Relaxed crystal structures

Cu4MnTe4 (P-3m1), relaxed in r2SCAN+rVV10:
{"group": "P-3m1", "cell": {"a": 3.995, "c": 14.416}, "sites": [["Mn", "1a", 0, 0, 0], ["Te", "2d", "1/3", "2/3", 0.117], ["Cu", "2d", "2/3", "1/3", 0.2101], ["Cu", "2d", "1/3", "2/3", 0.3029], ["Te", "2d", "2/3", "1/3", 0.3839]]}

ZrTiTe3 (P21/m), relaxed in r2SCAN+rVV10:
{"group": "P2_1/m", "cell": {"a": 7.009, "b": 3.916, "c": 10.039, "beta": 104.03}, "sites": [["Zr", "2e", 0.2293, 0.25, 0.0009], ["Ti", "2e", 0.3781, 0.25, 0.3597], ["Te", "2e", 0.5149, 0.25, 0.8217], ["Te", "2e", 0.7609, 0.25, 0.4971], ["Te", "2e", 0.9825, 0.25, 0.1906]]}

MnVTe3 (P21/m), relaxed in r2SCAN+rVV10:
{"group": "P2_1/m", "cell": {"a": 6.716, "b": 3.937, "c": 9.772, "beta": 101.98}, "sites": [["Mn", "2e", 0.1298, 0.25, 0.1614], ["V", "2e", 0.2958, 0.25, 0.5038], ["Te", "2e", 0.5351, 0.25, 0.3162], ["Te", "2e", 0.7505, 0.25, 0.999], ["Te", "2e", 0.964, 0.25, 0.6473]]}

Hf5Co2Te2 (Cmcm), relaxed in r2SCAN+rVV10:
{"group": "Cmcm", "cell": {"a": 3.717, "b": 13.971, "c": 13.809}, "sites": [["Hf", "4c", 0, 0.1145, 0.25], ["Hf", "8f", 0, 0.2352, 0.6365], ["Hf", "8f", 0, 0.4654, 0.1334], ["Co", "4c", 0, 0.3066, 0.25], ["Co", "4c", 0, 0.9301, 0.25], ["Te", "8f", 0, 0.1174, 0.0385]]}

ZrTiTe3 (P-31c), relaxed in r2SCAN+rVV10:
{"group": "P-31c", "cell": {"a": 6.886, "c": 12.939}, "sites": [["Ti", "2b", 0, 0, 0], ["Ti", "2c", "1/3", "2/3", 0.25], ["Zr", "4f", "1/3", "2/3", 0.0074], ["Te", "12i", 0.3285, 0.0086, 0.3653]]}
